Relaxed point defects in IrO3 (R-3c)

Each is one defect in a periodic cell, named by the atoms that it adds and removes. Nearby atoms may have rearranged, and its site needn't be the most stable one. Unless it was free, the lattice is the bulk crystal's, which may come from another functional.

One interstitial B atom (BIr16O48), relaxed in r2SCAN with the lattice free:
65
Lattice="4.7855 8.2887 0 4.7855 -8.2887 0 0 5.5258 -8.6007" pbc="T T T"
Ir 4.783 5.521 -8.559
O 5.515 -1.415 -7.55
O 3.196 0.066 -7.55
O 5.638 1.334 -7.55
O 3.116 2.758 -7.523
O 8.178 2.758 -7.523
O 0.693 3.962 -7.523
O 5.638 4.182 -7.497
O 3.196 5.45 -7.497
O 8.009 5.459 -7.523
O 5.515 6.931 -7.497
O 3.224 8.346 -7.523
O 5.478 9.843 -7.523
B 4.783 11.047 -7.523
Ir 4.783 -0.005 -6.488
Ir 2.441 4.097 -6.378
Ir 7.187 4.205 -6.378
Ir 4.721 8.261 -6.378
O 3.943 -1.329 -5.409
O 6.35 -0.07 -5.409
O 4.056 1.385 -5.409
O 6.398 2.799 -5.387
O 3.997 4.124 -5.354
O 1.618 5.483 -5.387
O 6.386 5.539 -5.354
O 3.966 6.901 -5.354
O 6.333 8.281 -5.387
O 1.591 2.797 -5.282
O 8.738 4.119 -5.282
O 4.019 9.647 -5.282
Ir 2.4 -1.366 -4.303
Ir 7.153 -1.388 -4.303
Ir 4.795 2.739 -4.303
Ir 4.783 -5.531 -4.219
O 5.562 4.14 -3.264
O 3.198 5.537 -3.264
O 5.589 6.886 -3.264
O 5.562 -4.15 -3.182
O 3.223 -2.706 -3.223
O 5.595 -1.412 -3.223
O 3.158 -0.005 -3.223
O 7.903 -0.005 -3.223
O 0.804 1.393 -3.182
O 5.595 1.402 -3.223
O 3.223 2.697 -3.223
O 7.983 2.742 -3.182
Ir 4.783 5.521 -2.227
Ir 4.795 -2.749 -2.143
Ir 2.4 1.356 -2.143
Ir 7.153 1.378 -2.143
O 3.952 4.16 -1.164
O 6.377 5.482 -1.164
O 4.019 6.921 -1.164
O 3.997 -4.133 -1.091
O 6.398 -2.809 -1.059
O 1.547 -0.002 -1.059
O 8.751 1.379 -1.091
O 1.601 2.74 -1.091
O 6.404 2.796 -1.059
O 4.056 -1.394 -1.037
O 6.35 0.061 -1.037
O 3.943 1.319 -1.036
Ir 2.441 -4.107 -0.068
Ir 9.506 0.018 -0.068
Ir 2.401 4.075 -0.068
